Relaxed structures: I4/mmm MoSi2(001) on P-6m2 WC(10-10)

4 cells of MoSi2(001) on 5 of WC(10-10), with [010] along [1-21-6]; the film is strained by +1.6% and −1.0% in the plane and +0.2% along its normal. The learned potential PET-MAD placed the film on the substrate, for up to three pairs of terminations. DFT then relaxed up to 6 Å on each side of the interface, with the rest of the substrate held and the rest of the film rigid, and the same atoms of each slab alone.

The strained slab of I4/mmm MoSi2(001) alone (12 Mo and 24 Si atoms), relaxed in r2SCAN+rVV10:
36
Lattice="-5.6658 2.9049 0 -2.8329 -5.8098 0 0 0 24" pbc="T T F"
Si -2.825 -2.909 6.925
Si -5.658 -1.456 6.925
Si -1.409 -0.004 6.925
Si -4.242 1.448 6.925
Mo -4.95 -3.635 8.12
Mo -7.783 -2.183 8.12
Mo -3.534 -0.73 8.12
Mo -6.367 0.722 8.12
Si -2.825 -2.909 9.405
Si -5.658 -1.456 9.405
Si -1.409 -0.004 9.405
Si -4.242 1.448 9.405
Si -4.95 -3.635 10.696
Si -7.783 -2.183 10.696
Si -3.534 -0.73 10.696
Si -6.366 0.722 10.696
Mo -2.825 -2.909 12.003
Mo -5.658 -1.457 12.003
Mo -1.409 -0.004 12.003
Mo -4.241 1.448 12.003
Si -4.95 -3.634 13.274
Si -7.783 -2.182 13.274
Si -3.534 -0.729 13.274
Si -6.366 0.723 13.274
Si -2.825 -2.911 14.577
Si -5.658 -1.458 14.577
Si -1.409 -0.006 14.577
Si -4.242 1.446 14.577
Mo -4.951 -3.639 15.833
Mo -7.784 -2.186 15.833
Mo -3.535 -0.734 15.833
Mo -6.367 0.719 15.833
Si -2.824 -2.911 17.069
Si -5.657 -1.459 17.069
Si -1.408 -0.006 17.069
Si -4.24 1.446 17.069
